Relaxed point defects in YVO4 (I41/amd)

Each is one defect in a periodic cell, named by the atoms that it adds and removes. Nearby atoms may have rearranged, and its site needn't be the most stable one. Unless it was free, the lattice is the bulk crystal's, which may come from another functional.

Y in place of one O atom (O31V8Y9, charge +1), loosely relaxed in r2SCAN:
48
Lattice="0 7.1289 -6.2842 7.1289 0 -6.2842 -7.1289 0 -6.2842" pbc="T T T"
O -1.248 5.628 -16.231
O 1.365 5.325 -16.054
V 0.003 5.47 -15.004
O -3.453 6.628 -14.468
O 3.515 6.641 -14.357
O -0.149 4.11 -14.002
O 0.081 6.696 -13.82
Y 0.093 1.989 -13.482
V -3.453 5.325 -13.356
V 3.503 5.277 -13.322
O -4.782 5.326 -12.268
O 2.204 5.234 -12.193
O -2.186 5.325 -12.202
O 4.844 5.318 -12.209
Y -0.002 5.369 -11.789
O 0.134 3.172 -11.527
O 3.591 3.062 -10.689
O -3.654 3.161 -10.599
Y -3.522 5.368 -10.171
V 0.109 2.143 -10.149
Y 3.413 5.256 -10.147
O -1.333 5.447 -9.597
O 1.268 5.55 -9.563
O -1.377 1.624 -9.426
O 1.389 1.756 -9.106
Y -3.574 1.745 -8.64
Y 3.595 1.752 -8.627
V -0.057 5.502 -8.474
O 3.656 4.007 -8.177
O -3.587 3.983 -8.141
O 0.018 4.03 -7.563
Y -0.013 1.738 -7.09
O -0.16 6.695 -7.08
O -2.242 1.754 -6.66
O 2.176 1.855 -6.674
O -4.862 1.723 -6.604
O 4.901 1.858 -6.529
V -3.534 1.749 -5.512
V 3.4 1.93 -5.489
Y 0.267 4.973 -5.499
Y 5.502 0.196 -5.179
O 0.01 0.394 -5.062
O -0.09 2.95 -5.053
O -3.511 0.448 -4.396
O 3.449 0.435 -4.434
V -0.015 1.653 -3.924
O 1.327 1.721 -2.851
O -1.296 1.634 -2.788

Y in place of one O atom (O31V8Y9, charge +3), loosely relaxed in r2SCAN:
48
Lattice="0 7.1289 -6.2842 7.1289 0 -6.2842 -7.1289 0 -6.2842" pbc="T T T"
O -1.242 5.625 -16.194
V 0.038 5.458 -14.996
O -3.446 6.618 -14.509
O 3.518 6.648 -14.349
O -0.134 4.102 -14.015
O 0.141 6.68 -13.825
Y 0.125 1.976 -13.483
V -3.429 5.337 -13.369
V 3.544 5.286 -13.317
O -4.756 5.349 -12.285
O 2.243 5.23 -12.196
O -2.165 5.337 -12.221
O 4.888 5.339 -12.2
Y 0.027 5.365 -11.793
O 0.133 3.167 -11.553
O 3.574 3.039 -10.684
O -3.742 3.167 -10.637
Y -3.503 5.39 -10.174
V 0.088 2.208 -10.126
Y 3.408 5.185 -10.139
O -5.754 5.301 -9.77
O -1.316 5.451 -9.589
O 1.27 5.556 -9.56
O -1.402 1.631 -9.429
O 1.358 1.76 -9.096
Y 3.562 1.74 -8.663
Y -3.585 1.758 -8.621
V -0.051 5.517 -8.474
O 3.672 3.99 -8.157
O -3.536 3.999 -8.14
O 0.011 4.043 -7.598
Y -0.077 1.715 -7.098
O -0.139 6.702 -7.078
O -2.268 1.737 -6.659
O -4.868 1.707 -6.621
O 2.128 1.977 -6.645
O 4.835 1.794 -6.427
V -3.555 1.733 -5.516
V 3.353 1.939 -5.503
Y 0.316 4.929 -5.512
Y 5.584 0.166 -5.072
O -0.15 2.935 -5.063
O -0.019 0.393 -5.048
O 3.476 0.482 -4.518
O -3.53 0.445 -4.398
V -0.051 1.654 -3.925
O 1.313 1.734 -2.887
O -1.304 1.633 -2.764

Y in place of one O atom (O31V8Y9, charge +5), loosely relaxed in r2SCAN:
48
Lattice="0 7.1289 -6.2842 7.1289 0 -6.2842 -7.1289 0 -6.2842" pbc="T T T"
O -1.271 5.677 -16.171
V 0.003 5.312 -15.019
O -3.671 6.648 -14.525
O 3.415 6.717 -14.42
O -0.193 4.01 -13.924
O 0.222 6.574 -13.921
Y 0.134 1.867 -13.587
V -3.531 5.374 -13.37
V 3.616 5.439 -13.313
O -4.878 5.28 -12.305
O 2.299 5.302 -12.196
O -2.228 5.45 -12.243
O 4.986 5.675 -12.215
Y 0.004 5.234 -11.946
O -0.001 2.681 -11.357
Y -1.346 0.518 -10.992
O 3.713 3.099 -10.691
O -3.634 3.196 -10.682
Y 3.454 5.256 -10.173
Y -3.61 5.436 -10.204
O 1.048 4.73 -9.816
O -5.852 5.113 -9.84
V 0.199 2.918 -9.671
O -1.389 5.569 -9.589
O -1.203 1.904 -9.184
O 1.376 1.92 -9.126
Y 3.659 1.784 -8.669
Y -3.581 1.877 -8.566
V -0.092 5.443 -8.566
O 3.668 4.033 -8.165
O -3.414 4.113 -8.095
O -0.202 3.904 -7.766
O 0.074 6.609 -7.291
Y -0.09 1.533 -7.019
O -2.289 1.62 -6.621
O -4.891 1.9 -6.633
O 2.156 1.93 -6.639
O 4.898 1.728 -6.415
Y 0.133 4.866 -5.574
V -3.588 1.789 -5.504
V 3.406 1.934 -5.51
O -0.179 2.825 -5.124
O 0.116 0.228 -5.03
O -3.719 0.506 -4.391
O 3.645 0.577 -4.378
V -0.006 1.56 -3.978
O 1.342 1.745 -2.943
O -1.259 1.521 -2.819

Y in place of one O atom (O31V8Y9, charge +2, atomic moments summing to 0.9 μB), loosely relaxed in r2SCAN:
48
Lattice="0 7.1289 -6.2842 7.1289 0 -6.2842 -7.1289 0 -6.2842" pbc="T T T"
O -1.242 5.638 -16.214
V 0.017 5.466 -15.005
O -3.44 6.619 -14.461
O 3.523 6.629 -14.357
O -0.163 4.108 -14.025
O 0.105 6.679 -13.824
Y 0.084 1.978 -13.487
V -3.443 5.324 -13.351
V 3.53 5.282 -13.309
O -4.777 5.332 -12.27
O 2.225 5.239 -12.193
O -2.175 5.323 -12.206
O 4.88 5.329 -12.202
Y 0.013 5.369 -11.788
O 0.144 3.179 -11.551
O 3.573 3.056 -10.689
O -3.661 3.177 -10.556
Y -3.51 5.371 -10.163
V 0.101 2.181 -10.146
Y 3.42 5.233 -10.135
O -5.761 5.307 -9.76
O -1.314 5.446 -9.604
O 1.274 5.557 -9.559
O -1.374 1.627 -9.407
O 1.378 1.72 -9.132
Y -3.577 1.742 -8.635
Y 3.58 1.741 -8.625
V -0.049 5.509 -8.484
O 3.663 4.002 -8.164
O -3.551 3.987 -8.109
O 0.015 4.047 -7.589
Y -0.039 1.724 -7.11
O -0.138 6.694 -7.11
O 2.138 1.888 -6.714
O -4.878 1.701 -6.608
O -2.254 1.747 -6.647
O 4.892 1.798 -6.508
V -3.552 1.741 -5.513
V 3.338 1.975 -5.49
Y 0.274 4.974 -5.497
Y 5.497 0.217 -5.132
O 0.007 0.398 -5.056
O -0.124 2.957 -5.063
O -3.517 0.441 -4.403
O 3.478 0.44 -4.429
V -0.032 1.663 -3.937
O 1.31 1.746 -2.874
O -1.302 1.623 -2.805

Y in place of one O atom (O31V8Y9, charge +4, atomic moments summing to 0.9 μB), loosely relaxed in r2SCAN:
48
Lattice="0 7.1289 -6.2842 7.1289 0 -6.2842 -7.1289 0 -6.2842" pbc="T T T"
O -1.234 5.72 -16.192
V 0.026 5.338 -15.03
O -3.671 6.64 -14.518
O 3.44 6.697 -14.436
O -0.197 4.023 -13.959
O 0.245 6.578 -13.91
Y 0.102 1.889 -13.568
V -3.526 5.36 -13.375
V 3.629 5.413 -13.332
O -4.873 5.253 -12.313
O 2.304 5.279 -12.228
O -2.223 5.45 -12.246
O 4.98 5.629 -12.228
Y 0.015 5.193 -11.928
O -0.12 2.685 -11.381
Y -1.285 0.646 -10.919
O 3.711 3.094 -10.689
O -3.615 3.167 -10.694
Y 3.481 5.274 -10.199
Y -3.583 5.413 -10.215
O 1.131 4.846 -9.827
O -5.828 5.128 -9.847
V 0.199 2.976 -9.601
O -1.348 5.532 -9.615
O -1.264 1.823 -9.126
O 1.393 1.974 -9.071
Y 3.639 1.775 -8.655
Y -3.569 1.853 -8.565
V -0.039 5.462 -8.589
O 3.699 4.03 -8.176
O -3.405 4.093 -8.127
O -0.186 3.939 -7.737
O 0.092 6.63 -7.303
Y -0.128 1.544 -7.039
O -2.313 1.591 -6.581
O -4.911 1.913 -6.635
O 2.127 1.893 -6.613
O 4.854 1.698 -6.458
Y 0.104 4.891 -5.585
V -3.623 1.78 -5.491
V 3.393 1.889 -5.51
O -0.184 2.841 -5.118
O 0.094 0.226 -5.029
O -3.77 0.49 -4.383
O 3.644 0.544 -4.38
V -0.014 1.561 -3.98
O 1.335 1.737 -2.946
O -1.275 1.521 -2.828

Y in place of one V atom (O32V7Y9, charge -2), loosely relaxed in r2SCAN:
48
Lattice="0 7.1289 -6.2842 7.1289 0 -6.2842 -7.1289 0 -6.2842" pbc="T T T"
O -1.335 5.472 -16.094
O 1.334 5.465 -16.092
V -0.002 5.418 -15.016
O -3.665 6.653 -14.447
O 3.662 6.654 -14.447
O -0.005 4.027 -14.084
O -0.001 6.651 -13.823
Y 0 1.782 -13.406
V -3.565 5.346 -13.356
V 3.564 5.346 -13.356
O -4.872 5.249 -12.265
O 4.871 5.246 -12.265
O -2.258 5.445 -12.264
O 2.257 5.445 -12.265
Y 0 5.303 -11.881
O 0 0.338 -11.701
O 0.004 3.224 -11.7
O -3.445 3.117 -10.619
O 3.439 3.117 -10.617
Y -0.003 1.781 -10.216
Y -3.566 5.346 -10.213
Y 3.564 5.346 -10.213
O -1.335 5.218 -9.811
O 1.333 5.224 -9.809
O -1.443 1.78 -8.725
O 1.439 1.785 -8.728
V -0.001 5.273 -8.732
Y -3.523 1.781 -8.548
Y 3.52 1.781 -8.546
O -3.662 4.037 -8.161
O 3.664 4.038 -8.161
O -0.005 6.665 -7.801
O 0.002 4.043 -7.536
Y -0.001 1.781 -7.016
O -4.867 1.783 -6.607
O 4.869 1.78 -6.604
O -2.248 1.779 -6.339
O 2.248 1.779 -6.346
Y -0.001 5.389 -5.594
V -3.639 1.781 -5.408
V 3.637 1.781 -5.41
O 0.002 0.44 -4.992
O -0.002 3.122 -4.994
O -3.691 0.446 -4.331
O 3.687 0.446 -4.333
V -0.002 1.782 -3.93
O -1.341 1.784 -2.865
O 1.337 1.781 -2.865

Y in place of one V atom (O32V7Y9, charge -1, atomic moments summing to 0.8 μB), loosely relaxed in r2SCAN:
48
Lattice="0 7.1289 -6.2842 7.1289 0 -6.2842 -7.1289 0 -6.2842" pbc="T T T"
O -1.326 5.487 -16.102
O 1.328 5.453 -16.097
V 0.001 5.419 -15.017
O -3.668 6.654 -14.448
O 3.665 6.657 -14.445
O -0.014 4.039 -14.06
O 0.015 6.679 -13.847
Y 0 1.785 -13.439
V -3.564 5.346 -13.355
V 3.565 5.346 -13.356
O -4.875 5.245 -12.267
O 4.873 5.241 -12.263
O -2.254 5.449 -12.266
O 2.257 5.451 -12.264
Y 0.005 5.347 -11.878
O 0.004 0.335 -11.692
O 0.002 3.23 -11.696
O -3.453 3.109 -10.614
O 3.424 3.108 -10.609
Y -0.013 1.788 -10.22
Y -3.564 5.345 -10.213
Y 3.564 5.345 -10.213
O -1.327 5.231 -9.813
O 1.326 5.211 -9.815
O -1.448 1.783 -8.731
O 1.439 1.781 -8.742
V -0.001 5.275 -8.731
Y -3.571 1.776 -8.546
Y 3.568 1.785 -8.546
O -3.665 4.034 -8.159
O 3.668 4.036 -8.163
O 0.005 6.656 -7.775
O -0.008 4.015 -7.561
Y -0.003 1.781 -6.984
O -4.894 1.768 -6.585
O 4.893 1.79 -6.584
O -2.259 1.786 -6.361
O 2.257 1.77 -6.37
Y -0.004 5.341 -5.594
V -3.641 1.779 -5.407
V 3.637 1.781 -5.41
O 0.001 0.447 -4.997
O -0.002 3.114 -4.998
O -3.682 0.452 -4.326
O 3.702 0.454 -4.326
V -0.002 1.781 -3.93
O -1.335 1.784 -2.862
O 1.331 1.781 -2.861

V in place of one O atom (O31V9Y8, charge +1, atomic moments summing to 1.7 μB), loosely relaxed in r2SCAN:
48
Lattice="0 7.1289 -6.2842 7.1289 0 -6.2842 -7.1289 0 -6.2842" pbc="T T T"
O -1.32 5.708 -16.154
O 1.309 5.341 -16.062
V -0.024 5.456 -14.99
O 3.477 6.659 -14.477
O -3.55 6.621 -14.409
O -0.166 4.083 -14.009
O 0.086 6.677 -13.802
Y -0.009 1.859 -13.446
V -3.499 5.301 -13.34
V 3.613 5.41 -13.327
O -4.828 5.268 -12.254
O 2.283 5.305 -12.255
O -2.205 5.324 -12.224
O 4.946 5.697 -12.21
Y 0.023 5.368 -11.812
O 0.134 3.148 -11.511
V -1.704 0.305 -11.051
O 3.606 3.087 -10.727
O -3.647 3.136 -10.557
V 0.034 2.001 -10.238
Y -3.55 5.344 -10.188
Y 3.47 5.28 -10.151
O 1.289 5.315 -9.732
O -1.318 5.427 -9.71
O -1.461 1.58 -9.435
O 1.298 1.723 -9.115
Y 3.518 1.749 -8.682
Y -3.618 1.772 -8.611
V -0.013 5.378 -8.62
O 3.659 3.984 -8.171
O -3.41 4.047 -8.056
O -0.052 4.007 -7.571
O 0.078 6.659 -7.46
Y 0.04 1.752 -7.066
O -2.233 1.732 -6.655
O 2.255 1.776 -6.719
O -4.886 1.747 -6.604
O 5.031 1.621 -6.302
Y 0.128 5.195 -5.561
V -3.541 1.758 -5.537
V 3.433 1.868 -5.444
O 0.034 0.459 -5.025
O -0.086 3.073 -5.042
O -3.561 0.449 -4.438
O 3.45 0.414 -4.308
V -0.05 1.761 -3.929
O 1.275 1.817 -2.851
O -1.354 1.703 -2.816

V in place of one O atom (O31V9Y8, charge +3, atomic moments summing to 1.8 μB), loosely relaxed in r2SCAN:
48
Lattice="0 7.1289 -6.2842 7.1289 0 -6.2842 -7.1289 0 -6.2842" pbc="T T T"
O -1.289 5.786 -16.176
O 1.328 5.326 -16.056
V 0.013 5.464 -14.98
O -3.547 6.621 -14.457
O 3.473 6.693 -14.45
O -0.147 4.091 -14.003
O 0.147 6.685 -13.811
Y 0.024 1.86 -13.468
V -3.476 5.317 -13.353
V 3.635 5.424 -13.334
O -4.794 5.287 -12.254
O 2.313 5.298 -12.264
O -2.181 5.351 -12.241
O 4.965 5.767 -12.177
Y 0.041 5.364 -11.808
O 0.123 3.11 -11.49
V -1.754 0.225 -10.987
O 3.603 3.072 -10.73
O -3.699 3.118 -10.637
V 0.041 1.962 -10.245
Y -3.527 5.377 -10.2
Y 3.431 5.214 -10.138
O 1.279 5.315 -9.746
O -1.315 5.432 -9.702
O -1.52 1.515 -9.533
O 1.262 1.72 -9.094
Y 3.499 1.768 -8.749
Y -3.653 1.797 -8.587
V -0.012 5.384 -8.616
O 3.684 3.978 -8.165
O -3.379 4.072 -8.078
O -0.047 3.998 -7.582
O 0.083 6.654 -7.437
Y 0 1.759 -7.027
O -2.255 1.729 -6.688
O 2.28 1.88 -6.675
O -4.899 1.755 -6.611
O 5.049 1.545 -6.129
V -3.549 1.755 -5.553
Y 0.181 5.159 -5.583
V 3.431 1.831 -5.439
O 0.014 0.463 -5.028
O -0.123 3.061 -5.035
O -3.581 0.46 -4.442
O 3.41 0.436 -4.349
V -0.08 1.752 -3.918
O 1.265 1.813 -2.865
O -1.363 1.7 -2.771

V in place of one O atom (O31V9Y8, charge +5, atomic moments summing to 1.8 μB), loosely relaxed in r2SCAN:
48
Lattice="0 7.1289 -6.2842 7.1289 0 -6.2842 -7.1289 0 -6.2842" pbc="T T T"
O -0.621 7.009 -16.933
O 1.375 5.455 -15.946
V -0.009 5.768 -15.023
O -3.051 6.496 -14.595
O -0.368 4.316 -14.268
O 3.889 6.651 -13.831
O 0.278 6.743 -13.709
Y 0.037 2.097 -13.539
V -3.323 5.272 -13.382
V 3.584 5.057 -13.181
O -4.67 5.477 -12.334
V 5.122 7.022 -12.265
O 2.2 5.027 -12.2
O -2.125 5.091 -12.18
O 4.917 5.072 -11.965
Y 0.012 5.389 -11.666
O -0.019 2.862 -11.361
O 3.391 2.946 -10.647
O -3.77 3.015 -10.595
Y -3.483 5.247 -10.236
V -0.172 1.644 -10.15
Y 3.358 5.132 -10.107
O -1.314 5.379 -9.627
O 1.265 5.68 -9.601
O 1.181 1.606 -9.158
O -1.387 2.005 -9.027
Y 3.507 1.699 -8.653
Y -3.615 1.652 -8.539
V -0.062 5.573 -8.518
O -3.578 3.969 -8.175
O 3.574 3.937 -8.144
O 0.114 4.174 -7.572
O -0.338 6.785 -7.168
Y -0.111 1.898 -7.032
O -4.97 1.547 -6.586
O 2.18 1.88 -6.641
O -2.354 1.704 -6.524
O 4.903 1.819 -6.501
V 3.429 1.85 -5.515
Y 0.38 5.191 -5.522
V -3.674 1.612 -5.438
O -0.101 0.479 -5.036
O -0.04 3.117 -5.021
O 3.69 0.298 -4.681
O -3.579 0.343 -4.258
V -0.064 1.773 -3.937
O 1.284 1.734 -2.86
O -1.358 1.782 -2.811

V in place of one O atom (O31V9Y8, charge +7), loosely relaxed in r2SCAN:
48
Lattice="0 7.1289 -6.2842 7.1289 0 -6.2842 -7.1289 0 -6.2842" pbc="T T T"
O 0.789 5.531 -15.981
O -2.311 6.02 -14.781
V -0.378 5.673 -14.745
O 3.742 6.585 -14.046
O -0.227 4.289 -13.802
O 0.143 6.798 -13.638
Y 0.106 2.14 -13.5
V -3.184 5.14 -13.367
V 3.555 5.113 -13.238
O -4.566 5.646 -12.482
O 2.255 5.082 -12.172
V 5.319 7.091 -12.218
O -2.176 4.804 -12.061
O 4.97 5.302 -12.02
Y 0.043 5.425 -11.671
O 0.069 3.062 -11.313
O -0.579 0.263 -11.061
O 3.522 2.909 -10.701
O -3.902 3.021 -10.63
Y -3.481 5.253 -10.166
V -0.108 1.865 -10.133
Y 3.379 5.012 -10.11
O -1.298 5.357 -9.663
O 1.318 5.682 -9.564
O 1.197 1.755 -9.097
O -1.414 2.064 -9.083
O 5.78 1.917 -9.036
Y 3.505 1.635 -8.689
V -0.058 5.561 -8.558
Y -3.641 1.728 -8.543
O -3.629 3.947 -8.177
O 3.455 3.826 -8.038
O 0.079 4.188 -7.593
O -0.498 6.802 -7.215
Y -0.156 1.893 -7.009
O -2.378 1.519 -6.608
O -4.958 1.555 -6.582
O 2.138 1.747 -6.588
O 4.89 1.644 -6.526
V -3.65 1.543 -5.462
V 3.376 1.825 -5.502
Y 0.499 5.152 -5.543
O -0.05 3.128 -5.064
O -0.188 0.498 -4.937
O 3.787 0.273 -4.735
O -3.636 0.297 -4.261
V -0.084 1.827 -3.909
O 1.281 1.751 -2.84

V in place of one O atom (O31V9Y8, charge +2, atomic moments summing to 2.6 μB), loosely relaxed in r2SCAN:
48
Lattice="0 7.1289 -6.2842 7.1289 0 -6.2842 -7.1289 0 -6.2842" pbc="T T T"
O 1.32 5.331 -16.065
O -1.308 5.734 -16.148
V 0 5.459 -14.983
O 3.479 6.681 -14.462
O -3.557 6.623 -14.444
O -0.146 4.084 -14.002
O 0.128 6.681 -13.802
Y 0.016 1.857 -13.455
V -3.493 5.312 -13.352
V 3.625 5.414 -13.334
O -4.815 5.285 -12.26
O 2.299 5.298 -12.26
O -2.197 5.343 -12.241
O 4.948 5.709 -12.197
Y 0.033 5.361 -11.816
O 0.123 3.125 -11.503
V -1.698 0.251 -10.997
O 3.598 3.072 -10.724
O -3.687 3.115 -10.625
V 0.023 2.007 -10.216
Y 3.453 5.235 -10.155
Y -3.543 5.358 -10.198
O 1.286 5.317 -9.743
O -1.318 5.421 -9.713
O -1.478 1.588 -9.43
O 1.284 1.729 -9.1
Y 3.504 1.759 -8.722
Y -3.637 1.791 -8.596
V -0.013 5.378 -8.624
O 3.666 3.982 -8.172
O -3.4 4.057 -8.082
O -0.045 4.003 -7.577
O 0.075 6.659 -7.462
Y 0.013 1.754 -7.049
O -2.249 1.73 -6.664
O 2.279 1.845 -6.676
O -4.894 1.748 -6.61
O 5.031 1.596 -6.213
Y 0.143 5.189 -5.574
V -3.551 1.751 -5.542
V 3.461 1.828 -5.446
O 0.017 0.46 -5.025
O -0.109 3.067 -5.041
O -3.574 0.451 -4.437
O 3.446 0.427 -4.342
V -0.066 1.758 -3.926
O 1.272 1.812 -2.862
O -1.358 1.709 -2.79

V in place of one O atom (O31V9Y8, charge +4, atomic moments summing to 1 μB), loosely relaxed in r2SCAN:
48
Lattice="0 7.1289 -6.2842 7.1289 0 -6.2842 -7.1289 0 -6.2842" pbc="T T T"
O -0.659 6.739 -16.632
O 1.462 5.322 -15.94
V 0.062 5.78 -15.074
O -3.142 6.513 -14.543
O -0.47 4.339 -14.355
O 3.707 6.6 -14.116
O 0.332 6.737 -13.72
Y 0.008 2.169 -13.546
V -3.306 5.259 -13.362
V 3.556 5.145 -13.246
O -4.651 5.453 -12.318
O -2.101 5.128 -12.152
O 2.209 5.069 -12.193
O 4.894 5.25 -12.029
V 5.333 7.115 -12.045
Y 0.041 5.379 -11.651
O -0.047 2.93 -11.39
O 3.431 2.983 -10.666
O -3.748 3.057 -10.637
V -0.21 1.649 -10.204
Y -3.431 5.288 -10.167
Y 3.398 5.168 -10.116
O -1.262 5.405 -9.582
O 1.308 5.689 -9.562
O 1.176 1.591 -9.224
O -1.419 1.999 -9.077
Y 3.455 1.692 -8.681
Y -3.639 1.652 -8.583
V -0.011 5.576 -8.464
O -3.518 3.929 -8.128
O 3.592 3.927 -8.14
O 0.153 4.151 -7.552
Y -0.121 1.852 -7.079
O -0.254 6.773 -7.092
O -4.992 1.615 -6.609
O -2.364 1.683 -6.561
O 2.153 1.847 -6.627
O 4.877 1.715 -6.521
V -3.684 1.653 -5.475
V 3.412 1.824 -5.497
Y 0.438 5.115 -5.481
O -0.114 0.46 -5.047
O -0.149 3.083 -5.049
O 3.669 0.346 -4.558
O -3.609 0.369 -4.322
V -0.112 1.753 -3.953
O 1.247 1.783 -2.887
O -1.385 1.717 -2.807

V in place of one O atom (O31V9Y8, charge +6, atomic moments summing to 0.9 μB), loosely relaxed in r2SCAN:
48
Lattice="0 7.1289 -6.2842 7.1289 0 -6.2842 -7.1289 0 -6.2842" pbc="T T T"
O 0.688 5.565 -16.009
O -2.337 6.025 -14.759
V -0.41 5.636 -14.722
O -0.206 4.234 -13.819
O 3.879 6.669 -13.822
O 0.122 6.763 -13.613
Y 0.063 2.041 -13.46
V -3.22 5.141 -13.378
V 3.608 5.092 -13.196
O -4.579 5.637 -12.45
O 2.267 5.059 -12.185
V 5.197 7.111 -12.243
O -2.172 4.811 -12.103
O 4.965 5.204 -11.995
Y 0.051 5.408 -11.661
O 0.077 3.076 -11.288
O -0.544 0.355 -11.218
O 3.501 2.909 -10.679
O -3.882 3.024 -10.613
V -0.107 1.832 -10.153
Y -3.465 5.237 -10.231
Y 3.379 5.039 -10.122
O -1.313 5.347 -9.683
O 1.321 5.677 -9.599
O 1.207 1.68 -9.123
O 5.774 1.921 -9.056
O -1.406 2.01 -9.08
Y 3.511 1.649 -8.653
V -0.054 5.525 -8.571
Y -3.639 1.776 -8.538
O -3.604 4.01 -8.213
O 3.403 3.849 -8.066
O 0.115 4.14 -7.609
O -0.392 6.75 -7.303
Y -0.135 1.881 -7.017
O -4.947 1.568 -6.564
O -2.372 1.568 -6.587
O 2.138 1.744 -6.592
O 4.843 1.777 -6.534
Y 0.407 5.211 -5.59
V 3.376 1.822 -5.492
V -3.645 1.548 -5.438
O -0.025 3.137 -5.062
O -0.157 0.508 -4.936
O 3.765 0.267 -4.682
O -3.613 0.297 -4.231
V -0.069 1.843 -3.905
O 1.281 1.768 -2.813

V in place of one Y atom (O32V9Y7, charge +2), relaxed in r2SCAN:
48
Lattice="0 7.1289 -6.2842 7.1289 0 -6.2842 -7.1289 0 -6.2842" pbc="T T T"
O -1.293 5.36 -16.1
O 1.289 5.359 -16.099
V -0.002 5.338 -14.95
O -3.412 6.645 -14.406
O 3.408 6.644 -14.407
O -0.003 3.985 -13.926
O -0.004 6.628 -13.803
Y -0.002 1.77 -13.428
V -3.293 5.345 -13.316
V 3.289 5.345 -13.316
O -4.624 5.348 -12.253
O -1.786 5.339 -12.302
O 1.782 5.337 -12.303
O 4.619 5.347 -12.253
V -0.003 5.377 -11.768
O 0 0.722 -11.32
O -0.001 3.556 -11.28
O -3.553 3.102 -10.682
O 3.549 3.103 -10.683
V -0.001 2.058 -10.261
Y -3.576 5.344 -10.137
Y 3.572 5.345 -10.136
O -1.316 5.348 -9.728
O 1.314 5.344 -9.722
O -1.298 1.932 -9.166
O 1.296 1.933 -9.165
Y -3.562 1.782 -8.641
Y 3.56 1.782 -8.643
V -0.003 5.342 -8.627
O -3.716 4.046 -8.124
O 3.715 4.047 -8.123
O -0.004 4.051 -7.481
O -0.003 6.636 -7.482
Y -0.002 1.78 -7.156
O -4.883 1.793 -6.605
O -2.24 1.762 -6.603
O 2.237 1.763 -6.605
O 4.88 1.791 -6.604
V -3.563 1.779 -5.5
V 3.559 1.779 -5.5
Y -0.004 5.352 -5.503
O 0 0.013 -4.964
O -0.002 2.852 -5.038
O -3.547 0.458 -4.396
O 3.543 0.458 -4.394
V -0.002 1.532 -3.964
O -1.303 1.636 -2.879
O 1.3 1.637 -2.878

V in place of one Y atom (O32V9Y7, charge +3, atomic moments summing to 0.8 μB), loosely relaxed in r2SCAN:
48
Lattice="0 7.1289 -6.2842 7.1289 0 -6.2842 -7.1289 0 -6.2842" pbc="T T T"
O -1.294 5.428 -16.093
O 1.291 5.437 -16.089
V -0.002 5.3 -14.965
O -3.414 6.632 -14.397
O 3.409 6.64 -14.387
O 0.007 3.826 -14.234
O -0.009 6.45 -13.56
Y 0.004 1.75 -13.403
V -3.297 5.335 -13.308
V 3.293 5.333 -13.306
O -1.768 5.327 -12.3
O 1.772 5.324 -12.294
O -4.627 5.342 -12.245
O 4.624 5.337 -12.246
V 0.002 5.478 -11.633
O 0 0.716 -11.312
O 0 3.54 -11.325
O -3.56 3.104 -10.692
O 3.548 3.097 -10.681
V -0.002 2.065 -10.27
Y -3.573 5.349 -10.131
Y 3.571 5.331 -10.136
O -1.281 5.376 -9.814
O 1.284 5.374 -9.801
O -1.299 1.925 -9.166
O 1.285 1.918 -9.153
V -0.002 5.358 -8.653
Y -3.558 1.779 -8.629
Y 3.551 1.777 -8.645
O -3.704 4.047 -8.128
O 3.704 4.04 -8.119
O -0.004 4.055 -7.539
O -0.002 6.633 -7.5
Y -0.011 1.8 -7.15
O -2.226 1.742 -6.593
O 2.216 1.74 -6.592
O -4.874 1.781 -6.599
O 4.87 1.779 -6.595
V -3.557 1.769 -5.492
V 3.552 1.766 -5.493
Y -0.001 5.364 -5.522
O -0.001 2.939 -5.048
O 0.001 0.093 -4.918
O -3.548 0.451 -4.383
O 3.546 0.451 -4.385
V -0.003 1.633 -3.94
O -1.312 1.65 -2.875
O 1.312 1.644 -2.882

V in place of one Y atom (O32V9Y7, charge +1, atomic moments summing to 0.9 μB), loosely relaxed in r2SCAN:
48
Lattice="0 7.1289 -6.2842 7.1289 0 -6.2842 -7.1289 0 -6.2842" pbc="T T T"
O -1.293 5.425 -16.04
O 1.296 5.426 -16.037
V 0.001 5.323 -14.904
O -3.485 6.65 -14.416
O 3.489 6.651 -14.417
O 0.001 3.869 -14.098
O -0.004 6.455 -13.529
Y -0.003 1.763 -13.376
V -3.393 5.341 -13.313
V 3.386 5.346 -13.31
O -1.98 5.318 -12.286
O 1.974 5.329 -12.275
O -4.74 5.343 -12.239
O 4.736 5.345 -12.239
V -0.014 5.488 -11.67
O -0.003 0.62 -11.329
O -0.012 3.379 -11.311
O -3.562 3.1 -10.678
O 3.556 3.098 -10.678
V -0.006 1.968 -10.26
Y -3.569 5.344 -10.177
Y 3.573 5.345 -10.175
O -1.243 5.409 -9.912
O 1.273 5.397 -9.861
O -1.301 1.836 -9.138
O 1.292 1.838 -9.139
V 0.003 5.35 -8.692
Y -3.564 1.784 -8.635
Y 3.556 1.785 -8.636
O 3.639 4.044 -8.151
O -3.64 4.049 -8.148
O -0.009 4.03 -7.607
O -0.001 6.622 -7.544
Y -0.003 1.716 -7.108
O -4.877 1.78 -6.595
O -2.233 1.775 -6.595
O 2.226 1.774 -6.595
O 4.87 1.78 -6.595
V -3.558 1.778 -5.495
V 3.551 1.78 -5.495
Y -0.001 5.362 -5.492
O -0.001 0.248 -4.952
O -0.002 2.994 -5.048
O -3.55 0.459 -4.396
O 3.546 0.461 -4.397
V -0.002 1.678 -3.938
O -1.314 1.683 -2.85
O 1.31 1.684 -2.848
